Relaxed structures: amorphous In67Ga26Hf7 oxide

A learned potential made each cell by melting and quenching, and DFT then relaxed it at 0 K.

A cell of the glass, with its volume free (Ga10Hf3In26O60), relaxed in r2SCAN+rVV10:
99
Lattice="10.8428 0 0 0 10.8428 0 0 0 10.8428" pbc="T T T"
O 6.542 10.348 0.081
O 3.935 10.497 0.154
O 9.428 1.708 0.378
Ga 10.043 7.197 0.555
O 4.051 2.24 0.679
In 1.93 9.848 0.816
O 6.735 1.797 1.132
In 7.053 8.515 1.14
O 0.357 8.557 1.095
O 6.027 4.344 1.47
O 0.289 5.935 1.487
O 3.405 5.948 1.45
Hf 5.31 0.415 1.645
O 8.797 4.519 1.655
O 0.938 2.837 2.052
In 10.315 1.328 2.248
O 8.927 7.727 2.23
O 2.983 8.669 2.294
In 2.862 2.376 2.391
O 6.286 7.007 2.439
In 1.763 6.999 2.473
O 6.023 9.702 2.619
In 7.418 3.072 2.663
Hf 4.931 5.419 2.696
O 0.901 10.691 2.701
In 10.711 4.403 2.825
O 8.812 10.779 2.812
O 3.684 0.557 2.896
In 10.17 9.192 3.139
In 8.143 6.102 3.208
O 3.702 3.947 3.455
O 9.305 2.674 3.595
O 6.207 1.619 3.762
O 6.727 4.636 3.876
In 2.539 9.878 3.897
O 1.526 5.53 4.138
O 0.778 8.041 4.164
In 5.817 8.312 4.159
O 9.756 5.373 4.44
O 4.722 6.409 4.505
In 7.914 0.399 4.705
Ga 2.425 4.021 4.936
O 7.456 7.097 5.019
Ga 5.09 2.169 5.146
O 4.09 8.916 5.246
O 3.272 2.244 5.268
O 0.822 2.993 5.274
O 9.536 9.75 5.289
Ga 0.316 6.482 5.388
O 6.872 9.602 5.513
In 9.647 3.465 5.694
In 6.485 5.364 5.812
O 2.131 10.47 5.801
Ga 8.292 8.435 6.046
O 8.315 1.854 6.146
In 3.565 6.976 6.154
O 5.545 3.556 6.352
O 2.938 4.992 6.413
O 5.559 0.911 6.492
O 9.919 7.442 6.451
In 1.803 1.603 6.63
In 0.357 9.572 6.611
O 8.145 4.516 6.832
O 1.714 7.684 6.803
Hf 4.301 10.268 6.81
O 0.121 5.073 7.022
O 5.267 6.26 7.293
O 0.09 0.771 7.373
In 6.896 2.376 7.565
In 4.094 4.236 7.926
In 9.226 6.004 7.928
O 7.905 8.01 7.927
O 3.065 0.305 8.05
O 4.939 9.032 8.179
O 2.28 2.96 8.302
Ga 1.032 4.349 8.498
O 10.793 9.109 8.662
O 4.958 2.5 8.85
In 1.243 7.453 8.853
In 6.366 6.784 9.002
Ga 8.973 9.077 9.093
O 8.716 0.047 9.195
O 2.275 5.585 9.201
O 10.518 3.345 9.267
In 10.571 1.156 9.364
O 7.848 5.409 9.467
O 7.513 2.56 9.574
In 3.182 1.478 9.727
O 4.859 5.183 9.724
O 10.46 6.394 9.664
Ga 4.494 9.105 9.943
O 2.851 8.056 10.123
In 8.974 3.942 10.491
Ga 3.547 6.278 10.498
O 1.38 0.714 10.569
Ga 7.79 0.894 10.61
In 5.689 3.362 10.6
O 5.491 7.704 10.633
O 8.56 8.12 10.594

A cell of the glass, with its volume free (Ga10Hf3In26O60), relaxed in r2SCAN+rVV10:
99
Lattice="10.7715 0 0 0 10.7715 0 0 0 10.7715" pbc="T T T"
In 8.432 3.196 0.007
In 9.813 0.304 0.056
In 0.417 6.583 0.091
O 2.219 2.236 0.206
Hf 8.054 7.932 0.222
In 5.781 0.304 0.386
O 1.037 10.398 0.563
O 3.812 10.248 0.75
Ga 0.75 3.485 0.828
In 3.875 3.495 1.03
O 10.117 4.82 1.024
O 2.037 7.845 1.006
O 9.928 8.075 1.006
O 6.923 9.414 1.042
O 5.005 7.121 1.412
Ga 2.303 0.734 1.492
O 7.799 6.442 1.68
O 8.136 2.833 1.956
O 5.567 4.341 2.086
O 2.215 4.346 2.247
In 3.742 8.624 2.2
O 9.421 10.746 2.162
In 0.461 9.045 2.284
O 0.733 2.073 2.389
Ga 6.135 6.086 2.418
O 6.042 1.137 2.505
O 3.44 1.96 2.503
Ga 6.553 2.937 2.828
In 9.449 5.641 2.805
O 2.334 10.245 3.014
In 7.325 10.213 2.975
In 9.567 1.869 3.214
O 0.446 6.816 3.241
Ga 1.998 2.877 3.537
O 5.201 9.532 3.548
In 4.423 0.716 3.898
O 9.558 3.842 3.86
O 3.563 7.431 3.878
In 2.241 5.827 4.007
O 8.296 8.76 4.081
O 6.391 6.434 4.203
O 0.224 9.246 4.381
O 8.059 1.001 4.485
O 6.566 3.492 4.593
O 1.29 4.011 4.946
O 3.836 4.544 4.892
O 9.201 6.312 4.911
O 2.695 1.683 4.955
Ga 10.671 7.526 5.069
Ga 4.656 8.415 5.086
In 1.743 10.525 5.106
Ga 7.652 7.463 5.286
In 9.199 10.159 5.394
O 0.002 0.844 5.567
Hf 5.569 5.15 5.6
O 5.425 0.993 5.654
In 10.083 4.434 5.72
O 1.428 6.855 5.799
O 6.346 8.769 5.983
O 3.47 9.658 5.967
Hf 7.038 2.133 6.132
In 2.825 3.327 6.38
O 4.534 6.884 6.425
O 9.617 8.394 6.536
O 8.804 3.066 6.723
O 7.157 6.339 6.812
O 5.891 3.816 6.994
O 8.355 0.349 7.102
In 4.546 0.26 7.433
In 10.083 1.573 7.422
In 2.642 7.04 7.439
O 10.278 5.229 7.64
O 2.565 4.99 7.655
O 0.982 2.777 7.797
O 3.655 2.183 7.937
In 5.876 7.969 7.854
O 6.377 1.548 8.026
In 8.317 5.615 8.369
Ga 0.999 4.533 8.484
In 10.204 8.734 8.468
O 2.883 10.448 8.611
Ga 7.464 0.114 8.734
O 0.053 0.143 8.782
O 5.853 9.902 8.809
In 5.408 3.191 8.941
O 3.959 7.738 9.006
O 1.213 7.79 8.982
In 1.951 1.419 9.101
O 7.306 4.232 9.491
O 9.382 6.942 9.587
O 6.737 7.08 9.592
O 8.625 9.507 9.614
O 4.231 4.563 10.034
In 2.543 9.094 10.101
O 1.337 4.805 10.244
O 7.825 1.099 10.33
In 4.866 6.405 10.298
O 10.323 2.389 10.513
O 5.146 2.161 10.73

A cell of the glass, with its volume free (Ga10Hf3In26O60), relaxed in r2SCAN+rVV10:
99
Lattice="10.8478 0 0 0 10.8478 0 0 0 10.8478" pbc="T T T"
O 9.197 3.548 0.148
In 5.619 5.949 0.132
O 2.536 6.745 0.064
In 6.82 9.421 0.163
O 1.13 1.211 0.435
O 9.647 6.316 0.403
In 2.003 8.649 0.494
O 10.842 9.313 0.467
O 1.576 4.233 0.619
Ga 2.326 2.579 0.778
O 5.553 7.879 0.859
O 5.883 0.247 1.05
In 7.578 1.606 1.06
O 7.073 4.991 1.472
Ga 8.935 4.971 1.506
Ga 2.345 5.642 1.671
O 4.298 5.536 1.847
In 9.86 7.935 1.83
In 0.115 0.261 1.933
O 8.054 9.07 1.911
O 3.544 2.142 2.023
O 9.278 1.43 2.175
O 2.729 9.717 2.166
Hf 4.29 0.181 2.262
O 1.112 7.044 2.44
O 10.101 4.187 2.731
O 6.442 2.298 2.784
In 5.07 7.54 2.841
In 5.773 4.307 2.93
O 9.166 6.557 3.241
O 10.73 9.473 3.249
O 5.468 9.598 3.349
O 0.769 1.736 3.431
O 2.064 4.674 3.388
Ga 9.939 2.541 3.545
Ga 7.301 9.607 3.493
In 2.625 2.595 3.932
In 1.802 8.686 3.893
In 0.151 5.62 3.963
O 3.433 7.401 4.047
O 3.843 0.819 4.064
O 6.096 6.168 4.065
O 8.186 0.176 4.253
Ga 7.155 1.682 4.393
O 4.426 3.859 4.429
O 8.472 2.943 4.664
In 3.374 5.628 4.983
In 7.898 6.553 5.001
O 7.899 8.651 5.048
In 9.725 9.737 5.132
O 2.624 9.787 5.428
O 5.91 1.333 5.681
O 0.423 8.208 5.709
O 1.4 5.566 5.81
O 9.685 5.763 5.82
O 0.259 0.041 6.028
Hf 4.072 0.234 5.953
O 2.984 2.376 6.119
O 10.677 2.921 6.114
In 5.072 3.204 6.333
In 8.867 3.908 6.538
O 6.812 4.407 6.511
O 5.14 9.498 6.668
Ga 0.245 6.697 6.884
Ga 1.422 9.547 6.903
In 1.556 3.639 7.015
O 4.012 5.159 6.968
O 7.438 7.024 7.129
In 7.105 9.027 7.249
In 10.251 1.256 7.447
O 8.559 10.493 7.53
O 3.044 10.826 7.71
In 5.888 5.814 7.789
O 2.431 8.13 7.864
O 5.291 2.063 8.081
O 8.46 2.375 8.11
O 10.36 7.656 8.282
O 1.237 5.209 8.421
O 9.449 4.683 8.536
Hf 4.123 9.19 8.529
O 0.491 10.424 8.53
In 7.045 0.929 8.661
O 0.803 2.416 8.679
In 2.97 6.207 8.88
O 4.848 7.303 8.903
O 5.958 10.007 9.06
In 8.867 6.583 9.226
In 2.023 0.722 9.409
In 9.698 9.615 9.443
Ga 8.059 3.7 9.522
O 7.101 5.371 9.51
Ga 4.877 2.947 9.635
O 4.5 4.75 9.637
O 8.027 8.402 9.628
In 0.161 4.071 9.924
O 3.342 2.171 10.129
O 3.191 9.883 10.202
O 6.636 2.632 10.279
O 8.285 0.242 10.35

A cell of the glass, with its volume free (Ga10Hf3In26O60), relaxed in r2SCAN+rVV10:
99
Lattice="10.872 0 0 0 10.872 0 0 0 10.872" pbc="T T T"
O 3.309 2.999 0.014
O 3.98 7.579 0.278
O 8.408 3.127 0.403
O 5.812 4.045 0.361
In 0.19 6.804 0.417
In 8.921 9.932 0.581
O 0.234 2.843 0.717
O 1.491 8.411 0.707
Hf 6.618 1.941 0.919
Ga 0.53 1.091 1.148
O 9.63 8.07 1.148
O 7.029 8.979 1.144
O 2.172 0.348 1.354
In 2.185 4.189 1.358
O 4.899 0.906 1.561
O 7.934 5.503 1.7
In 9.628 4.07 1.888
O 3.849 5.373 2.079
Ga 3.915 7.369 2.125
O 0.405 5.404 2.206
O 10.424 10.783 2.223
O 7.429 0.668 2.303
Hf 5.838 4.981 2.269
In 8.163 7.52 2.472
In 1.126 9.262 2.542
O 6.545 3.089 2.602
O 5.872 7.055 2.689
O 4.122 9.273 2.667
In 6.057 10.012 2.747
In 3.308 1.001 3.035
O 2.081 2.779 3.027
O 2.444 7.532 3.261
O 9.667 2.71 3.41
In 9.025 0.652 3.61
O 8.229 9.445 3.689
O 10.706 8.117 3.782
In 0.945 6.401 4.133
O 2.039 10.414 4.111
O 5.943 4.862 4.286
O 4.735 1.267 4.501
In 0.62 2.908 4.507
O 8.336 6.718 4.489
In 6.296 2.784 4.602
In 3.5 8.805 4.786
O 5.726 9.221 4.759
In 6.198 6.874 4.935
O 10.763 4.843 5.081
O 7.56 1.072 5.219
O 10.418 1.101 5.315
In 9.339 8.572 5.278
O 4.338 7.104 5.672
Ga 9.081 5.478 5.755
Ga 6.647 10.378 5.82
O 1.763 7.332 5.906
O 1.981 2.181 6.05
In 1.229 10.76 6.014
O 8.176 3.919 6.147
In 4.106 1.521 6.496
In 8.963 2.075 6.482
O 5.557 3.053 6.503
O 3.313 10.187 6.509
O 7.887 9.28 6.631
O 10.805 9.232 6.684
O 6.988 6.227 6.822
O 9.618 6.866 6.948
In 3.268 6.248 7.209
O 5.655 0.203 7.25
Ga 6.359 4.545 7.265
Ga 0.561 7.366 7.338
O 1.303 5.61 7.764
Ga 1.596 2.216 7.922
O 1.024 0.492 8.004
Ga 4.247 9.571 8.046
In 7.83 7.754 8.094
O 8.846 1.103 8.22
O 4.578 4.95 8.161
O 3.381 2.209 8.405
O 3.494 7.883 8.446
O 0.148 3.131 8.616
In 10.574 9.961 8.718
O 5.965 9.145 8.83
In 7.054 0.12 8.869
O 6.899 3.784 8.858
O 0.766 8.117 9.086
Ga 0.573 4.839 9.246
O 8.698 9.298 9.325
Hf 4.793 3.462 9.513
O 3.339 10.098 9.629
O 7.104 6.747 9.749
O 5.573 1.571 9.907
In 9.619 2.094 9.928
Ga 2.56 8.369 10.038
O 9.875 5.418 10.098
In 7.787 4.956 10.368
O 10.587 0.286 10.504
O 1.697 5.441 10.585
In 5.831 8.079 10.588
O 7.88 0.7 10.681
In 3.6 0.904 10.718

A cell of the glass, with its volume free (Ga10Hf3In26O60), relaxed in r2SCAN+rVV10:
99
Lattice="10.7503 0 0 0 10.7503 0 0 0 10.7503" pbc="T T T"
O 0.003 0.013 0.03
In 5.644 4.651 0.231
In 6.119 8.235 0.21
Hf 6.87 1.215 0.423
O 0.548 3.015 0.44
O 3.947 8.277 0.385
O 3.107 2.046 0.503
O 7.645 10.03 0.462
O 8.489 2.401 0.611
O 2.097 5.29 0.58
Ga 8.413 5.844 0.635
O 0.796 7.971 0.732
In 9.617 9.096 0.766
O 2.628 10.41 1.021
O 5.16 0.128 1.129
O 5.646 2.814 1.131
O 10.219 5.527 1.354
In 1.128 1.119 1.496
O 5.038 6.082 1.564
O 8.504 7.443 1.624
In 3.046 6.751 1.741
O 7.484 4.841 1.893
Ga 4.134 9.484 1.985
In 0.998 4.208 2.267
O 5.961 8.572 2.298
In 4.408 1.898 2.49
O 7.076 1.319 2.584
In 8.421 2.977 2.647
O 10.496 2.329 2.842
O 9.248 9.845 2.785
Ga 9.784 6.63 2.863
In 7.199 10.086 2.987
O 2.441 2.607 3.092
In 6.411 6.458 3.131
O 3.197 8.344 3.158
O 2.505 5.425 3.375
O 0.343 7.728 3.529
O 1.186 10.552 3.536
O 4.388 0.012 3.645
O 10.604 5.124 3.84
Ga 10.543 9.413 3.991
O 8.367 6.684 4.225
O 5.004 2.602 4.46
O 5.408 5.084 4.452
In 0.861 1.812 4.574
O 8.097 3.642 4.57
Hf 2.865 9.696 4.686
In 3.328 3.942 4.758
In 1.455 6.453 4.896
O 6.004 7.8 4.873
O 7.187 10.401 5.188
Ga 6.421 3.661 5.293
In 9.313 5.17 5.415
In 7.9 8.324 5.538
O 2.269 0.637 5.587
In 5.279 0.814 5.599
O 1.442 3.552 5.659
O 9.77 9.324 5.713
O 1.947 8.355 5.805
O 10.235 1.711 6.126
O 3.174 5.627 6.132
In 5.135 6.439 6.097
O 10.713 6.492 6.375
O 4.305 9.862 6.411
In 8.467 0.842 6.453
O 6.77 2.101 6.535
O 6.318 4.806 6.926
O 4.116 2.046 7.019
In 0.349 8.341 7.243
O 9.111 4.414 7.289
In 0.258 3.295 7.413
O 7.833 7.345 7.412
In 2.606 0.687 7.571
O 4.532 7.254 7.942
Ga 4.729 9.071 8.047
In 5.5 2.936 8.218
In 2.915 5.916 8.206
O 8.826 10.434 8.175
Hf 7.758 5.408 8.347
O 0.943 10.081 8.264
O 1.488 1.977 8.688
O 1.177 4.768 8.727
Ga 8.101 8.785 8.67
O 9.633 2.187 8.773
O 1.634 7.465 8.835
Ga 10.435 0.521 8.996
O 6.299 9.142 9.02
O 3.548 10.183 9.076
O 4.118 4.411 9.278
O 6.892 3.903 9.41
O 5.592 1.301 9.571
O 9.516 8.037 9.578
O 9.273 5.03 9.843
In 2.309 3.49 10.03
In 0.409 6.28 10.227
O 6.996 6.442 10.174
In 1.954 9.123 10.198
Ga 9.686 3.219 10.28
Ga 4.019 0.636 10.477
